Relaxed structures from a DFT study of an adatom of O on free-standing monolayer InSe

They can include metastable forms and reference structures, such as a clean host or a free molecule. Learned potentials proposed many of the starting structures, and made any amorphous part.

A slab (In72OSe72, charge +1, net moment 1 μB), relaxed in rev-vdW-DF2:
145
Lattice="24.2958 0 0 -12.1479 21.0408 0 0 0 21" pbc="T T F"
Se 12.14 2.336 7.602
Se 16.184 2.34 7.609
Se 20.228 2.337 7.619
Se -2.038 5.847 7.615
Se 10.117 5.844 7.62
Se 14.156 5.847 7.614
Se 18.209 5.848 7.61
Se 0.002 9.342 7.629
Se 4.048 9.347 7.648
Se 8.094 9.348 7.631
Se -4.049 9.357 7.605
Se 12.134 9.354 7.629
Se 16.186 9.359 7.628
Se -2.013 12.849 7.613
Se 2.033 12.848 7.621
Se -6.068 12.863 7.617
Se 6.079 12.852 7.632
Se 10.121 12.86 7.644
Se 14.161 12.869 7.641
Se -8.092 16.373 7.637
Se -4.033 16.356 7.611
Se 0.011 16.353 7.619
Se 4.061 16.356 7.641
Se -6.062 19.855 7.649
Se -2.005 19.856 7.595
Se 2.031 19.864 7.608
Se 6.082 19.87 7.636
Se -0.032 2.298 7.739
Se 8.098 2.333 7.652
Se 2.007 5.818 7.72
Se 6.071 5.83 7.697
Se 8.111 16.369 7.662
Se 12.139 16.371 7.659
Se -10.142 19.875 7.725
Se 10.15 19.892 7.731
Se 4.03 2.303 7.761
In 12.157 -0.002 8.892
In 16.192 0.004 8.899
In 20.225 0.021 8.945
In 10.14 3.511 8.915
In 14.16 3.506 8.898
In 18.202 3.511 8.903
In 22.212 3.53 8.936
In -0.046 7.023 8.938
In 4.044 7.026 8.943
In 8.121 7.023 8.933
In 12.14 7.014 8.912
In 16.184 7.011 8.897
In 20.229 7.023 8.897
In -6.071 10.522 8.896
In -2.028 10.518 8.908
In 2.015 10.522 8.924
In 6.08 10.523 8.929
In 10.115 10.521 8.927
In 14.159 10.523 8.912
In -8.091 14.024 8.906
In -4.033 14.02 8.903
In 0.007 14.017 8.91
In 4.051 14.014 8.921
In 8.095 14.022 8.934
In 12.137 14.029 8.939
In -6.045 17.506 8.924
In -2.011 17.526 8.905
In 2.027 17.532 8.907
In 6.076 17.537 8.93
In 14.175 17.504 8.945
In -4.01 21.017 8.903
In 1.984 3.482 8.998
In 6.093 3.488 8.961
In 10.123 17.531 8.971
In -8.074 20.974 8.985
In -12.137 21.02 9.072
In 12.176 0 11.698
In 16.176 0.009 11.706
In 20.176 0.025 11.748
In 10.14 3.513 11.722
In 14.155 3.511 11.705
In 18.185 3.521 11.71
In 22.168 3.592 11.735
In -0.048 7.028 11.747
In 8.117 7.017 11.74
In 12.139 7.017 11.72
In 16.176 7.016 11.706
In 20.209 7.049 11.703
In -6.073 10.525 11.704
In -2.027 10.517 11.715
In 2.016 10.523 11.731
In 6.079 10.521 11.736
In 10.113 10.52 11.734
In 14.156 10.527 11.721
In -8.077 14.004 11.712
In -4.022 14.009 11.711
In 0.011 14.014 11.717
In 4.051 14.013 11.728
In 8.091 14.019 11.741
In 12.134 14.036 11.749
In -6 17.487 11.727
In -1.993 17.522 11.714
In 2.03 17.531 11.715
In 6.069 17.536 11.74
In 14.202 17.452 11.75
In -3.941 21.016 11.705
In 1.955 3.47 11.812
In 6.072 3.465 11.777
In 4.041 7.025 11.755
In 10.107 17.548 11.777
In -7.945 20.921 11.795
In 24.12 0.11 11.885
Se 4.023 2.263 13.006
Se 8.128 2.31 13.005
Se 12.149 2.329 13.006
Se 16.17 2.344 12.997
Se 20.187 2.366 13.032
Se 6.074 5.831 13.001
Se 10.129 5.84 13.028
Se 14.161 5.845 12.999
Se -2.089 5.909 13.04
Se 2.004 5.853 13.005
Se 18.199 5.861 12.994
Se 8.094 9.347 13.033
Se -4.062 9.369 13.006
Se -0.007 9.361 13.026
Se 4.046 9.361 13.023
Se 12.142 9.351 13.013
Se 16.191 9.358 12.982
Se -6.055 12.85 12.999
Se -2.009 12.845 13.01
Se 2.027 12.853 13.022
Se 6.069 12.85 13.031
Se 10.117 12.852 13.03
Se 14.179 12.866 13.005
Se -8.029 16.324 13.025
Se -3.992 16.329 13.021
Se 0.02 16.349 13.005
Se 4.045 16.354 13.006
Se 8.081 16.352 13.032
Se -5.887 19.812 13.043
Se -1.952 19.852 13.018
Se 2.029 19.868 13.002
Se 6.021 19.876 13.022
Se -0.147 2.48 13.09
Se 12.141 16.369 13.054
Se 9.986 19.868 13.086
Se -9.606 19.539 13.389
O -10.972 20.669 13.405

A slab (In72OSe72), relaxed in rev-vdW-DF2:
145
Lattice="24.2958 0 0 -12.1479 21.0408 0 0 0 21" pbc="T T F"
Se 8.083 2.344 7.605
Se 12.133 2.342 7.58
Se 16.185 2.342 7.572
Se 20.237 2.344 7.589
Se -2.02 5.842 7.586
Se 2.024 5.821 7.631
Se 6.067 5.832 7.624
Se 10.111 5.848 7.596
Se 14.158 5.852 7.574
Se 18.212 5.852 7.568
Se 0.011 9.337 7.598
Se 4.055 9.339 7.608
Se -4.043 9.352 7.564
Se 8.097 9.35 7.607
Se 12.138 9.358 7.59
Se 16.187 9.36 7.569
Se 2.039 12.85 7.593
Se -6.062 12.856 7.563
Se -2.01 12.85 7.579
Se 6.085 12.858 7.605
Se 10.129 12.87 7.614
Se 14.161 12.869 7.591
Se -8.092 16.369 7.608
Se -4.034 16.358 7.58
Se 0.014 16.358 7.583
Se 4.066 16.364 7.599
Se 8.117 16.379 7.626
Se 12.151 16.384 7.642
Se -6.071 19.868 7.615
Se -2.017 19.865 7.574
Se 2.026 19.868 7.573
Se 6.077 19.871 7.589
Se -0.006 2.298 7.713
Se 4.037 2.327 7.652
Se -10.132 19.88 7.707
Se 10.155 19.9 7.711
In 8.12 -0.001 8.875
In 12.153 0.001 8.863
In 16.192 0.005 8.863
In 20.217 0.023 8.907
In 6.069 3.5 8.925
In 10.116 3.509 8.885
In 14.161 3.513 8.863
In 18.205 3.517 8.864
In 22.237 3.522 8.907
In -0.005 7.004 8.9
In 4.045 7.008 8.911
In 8.093 7.013 8.9
In 12.14 7.019 8.876
In 16.186 7.02 8.857
In 20.24 7.016 8.857
In -6.072 10.516 8.85
In -2.021 10.512 8.868
In 2.03 10.515 8.889
In 6.074 10.52 8.896
In 10.121 10.525 8.893
In 14.167 10.525 8.872
In -8.087 14.01 8.862
In -4.038 14.016 8.864
In 0.012 14.021 8.874
In 4.057 14.025 8.889
In 8.102 14.034 8.904
In 12.151 14.035 8.911
In -10.106 17.513 8.937
In -6.05 17.521 8.886
In -2.01 17.53 8.871
In 2.034 17.535 8.874
In 6.079 17.544 8.899
In -8.071 21.036 8.944
In 2.023 3.503 8.958
In 10.126 17.538 8.95
In -12.124 21.027 9.054
In 12.161 0.002 11.669
In 16.167 0.009 11.669
In 20.152 0.028 11.706
In 6.055 3.49 11.733
In 10.114 3.511 11.691
In 14.154 3.518 11.669
In 18.187 3.527 11.671
In 22.199 3.576 11.706
In -0.009 7.011 11.708
In 4.045 7.011 11.717
In 8.091 7.011 11.706
In 12.138 7.02 11.683
In 16.179 7.025 11.663
In 20.224 7.036 11.663
In -6.07 10.509 11.656
In -2.02 10.511 11.675
In 2.031 10.517 11.695
In 6.074 10.521 11.703
In 10.122 10.528 11.7
In 14.165 10.527 11.678
In -8.063 13.972 11.664
In -4.027 14.004 11.672
In 0.015 14.019 11.68
In 4.056 14.024 11.695
In 8.099 14.033 11.71
In 12.153 14.052 11.72
In -10.044 17.452 11.743
In -6.008 17.496 11.689
In -1.993 17.526 11.678
In 2.035 17.535 11.681
In 6.072 17.543 11.707
In -7.986 21.012 11.75
In -3.982 21.038 11.677
In 1.995 3.501 11.761
In 10.113 17.563 11.754
In 24.126 0.099 11.871
Se 4.032 2.313 13.035
Se 8.105 2.324 12.989
Se 12.143 2.337 12.965
Se 16.17 2.347 12.96
Se 20.189 2.371 12.99
Se 6.071 5.839 13.004
Se 10.123 5.846 12.985
Se -2.068 5.902 12.995
Se 2.019 5.859 13.014
Se 14.164 5.852 12.963
Se 18.201 5.865 12.955
Se -4.055 9.36 12.963
Se 0 9.356 12.98
Se 4.051 9.354 12.995
Se 8.1 9.353 12.991
Se 12.149 9.355 12.978
Se 16.196 9.359 12.954
Se -6.044 12.826 12.965
Se -2.007 12.845 12.967
Se 2.032 12.855 12.982
Se 6.075 12.857 12.993
Se 10.128 12.865 12.995
Se 14.188 12.86 12.976
Se -7.997 16.274 12.99
Se -3.994 16.331 12.977
Se 0.021 16.355 12.971
Se 4.048 16.362 12.982
Se 8.084 16.362 13.01
Se 12.16 16.39 13.025
Se -5.945 19.826 12.997
Se -1.98 19.86 12.976
Se 2.017 19.872 12.971
Se 6.005 19.88 12.997
Se -0.1 2.476 13.053
Se 9.955 19.886 13.051
Se -9.586 19.559 13.353
O -11.116 20.448 13.437

A slab (In72OSe72, charge -2), relaxed in rev-vdW-DF2:
145
Lattice="24.2958 0 0 -12.1479 21.0408 0 0 0 21" pbc="T T F"
Se -4.04 9.351 7.545
Se -6.06 12.855 7.541
Se -2.013 19.867 7.54
Se 2.031 19.87 7.545
Se 4.036 2.331 7.621
Se 8.086 2.347 7.57
Se 12.139 2.345 7.55
Se 16.19 2.345 7.551
Se 20.239 2.346 7.571
Se -2.019 5.841 7.568
Se 2.024 5.824 7.603
Se 6.068 5.836 7.593
Se 10.115 5.852 7.566
Se 14.162 5.855 7.55
Se 18.215 5.854 7.551
Se 0.012 9.338 7.574
Se 4.057 9.343 7.58
Se 8.1 9.355 7.58
Se 12.141 9.362 7.566
Se 16.189 9.362 7.551
Se -2.007 12.851 7.556
Se 2.042 12.852 7.567
Se 6.088 12.863 7.58
Se 10.131 12.874 7.593
Se 14.162 12.871 7.57
Se -8.088 16.366 7.581
Se -4.03 16.358 7.55
Se 0.019 16.359 7.555
Se 4.071 16.367 7.575
Se 8.12 16.383 7.604
Se 12.149 16.386 7.623
Se -6.069 19.868 7.581
Se 6.082 19.874 7.567
Se -0.005 2.299 7.697
Se -10.133 19.881 7.68
Se 10.156 19.903 7.697
In 8.122 0.001 8.835
In 12.156 0.003 8.83
In 16.195 0.006 8.838
In 14.164 3.516 8.838
In 18.208 3.519 8.847
In -4.052 7.017 8.839
In 12.142 7.021 8.85
In 16.188 7.023 8.838
In -6.068 10.517 8.831
In -2.018 10.513 8.847
In -8.084 14.011 8.838
In -4.035 14.018 8.84
In 0.014 14.023 8.848
In -2.006 17.532 8.839
In 2.038 17.537 8.847
In 20.218 0.025 8.888
In 2.026 3.508 8.931
In 6.07 3.503 8.892
In 10.119 3.512 8.851
In 22.24 3.522 8.888
In -0.002 7.006 8.877
In 4.047 7.011 8.88
In 8.095 7.016 8.869
In 2.032 10.517 8.863
In 6.077 10.523 8.868
In 10.123 10.529 8.869
In 14.169 10.528 8.852
In 4.059 14.028 8.864
In 8.104 14.037 8.88
In 12.153 14.038 8.892
In -10.101 17.515 8.909
In -6.046 17.521 8.853
In 6.083 17.545 8.878
In 10.126 17.54 8.933
In -8.07 21.038 8.908
In -12.117 21.026 9.042
In 8.167 0.003 11.642
In 12.161 0.006 11.641
In 16.169 0.012 11.65
In 14.157 3.52 11.649
In 16.181 7.027 11.65
In -6.068 10.509 11.642
In -8.06 13.97 11.644
In 20.152 0.034 11.692
In 2 3.506 11.739
In 6.057 3.493 11.706
In 10.117 3.512 11.664
In 18.191 3.529 11.659
In 22.2 3.573 11.692
In -0.006 7.014 11.691
In 4.047 7.013 11.692
In 8.093 7.015 11.681
In 12.14 7.022 11.662
In 20.226 7.035 11.65
In -2.018 10.514 11.66
In 2.033 10.519 11.675
In 6.077 10.523 11.68
In 10.124 10.532 11.682
In 14.168 10.53 11.664
In -4.026 14.007 11.653
In 0.017 14.022 11.66
In 4.057 14.027 11.675
In 8.101 14.036 11.692
In 12.155 14.057 11.707
In -10.047 17.455 11.722
In -6.005 17.498 11.662
In -1.992 17.529 11.652
In 2.037 17.537 11.659
In 6.074 17.545 11.692
In 10.115 17.565 11.742
In -7.993 21.02 11.722
In 24.15 0.087 11.872
Se 12.144 2.338 12.942
Se 16.172 2.349 12.943
Se 14.165 5.853 12.946
Se 18.202 5.867 12.944
Se -4.053 9.361 12.949
Se 16.198 9.361 12.942
Se -6.041 12.828 12.95
Se -2.005 12.849 12.949
Se 0.021 16.359 12.949
Se -1.983 19.865 12.948
Se 2.015 19.876 12.948
Se 4.037 2.318 13.012
Se 8.107 2.325 12.961
Se 20.192 2.373 12.981
Se -0.093 2.476 13.034
Se 6.074 5.841 12.979
Se 10.124 5.846 12.959
Se -2.064 5.902 12.981
Se 2.023 5.862 12.995
Se 0.003 9.359 12.964
Se 4.054 9.355 12.973
Se 8.102 9.354 12.97
Se 12.151 9.356 12.959
Se 2.033 12.857 12.962
Se 6.076 12.858 12.973
Se 10.13 12.868 12.979
Se 14.192 12.864 12.961
Se -7.995 16.277 12.963
Se -3.992 16.337 12.954
Se 4.048 16.364 12.963
Se 8.086 16.364 12.996
Se 12.163 16.394 13.013
Se -5.946 19.834 12.964
Se 6.005 19.883 12.981
Se 9.956 19.892 13.035
Se -9.57 19.554 13.344
O -11.109 20.434 13.46
